Relaxed surfaces of Ti3C2Pt2 (R-3m)

Miller indices refer to the conventional cell with roughly a = 3.1 Å, c = 32.3 Å. A slab's termination, or an adsorbate's site, needn't be the most stable one. Unless it was free, the lattice is the bulk crystal's, which may come from another functional.

A (0001) slab (2 C, 2 Pt and 3 Ti atoms), relaxed in r2SCAN:
7
Lattice="3.0045 0 0 -1.5022 2.602 0 0 0 23.668" pbc="T T F"
Pt 0 0 7.406
Ti 0 1.735 9.415
C 1.502 0.867 10.535
Ti 0 0 11.834
C 0 1.735 13.133
Ti 1.502 0.867 14.253
Pt 0 0 16.262
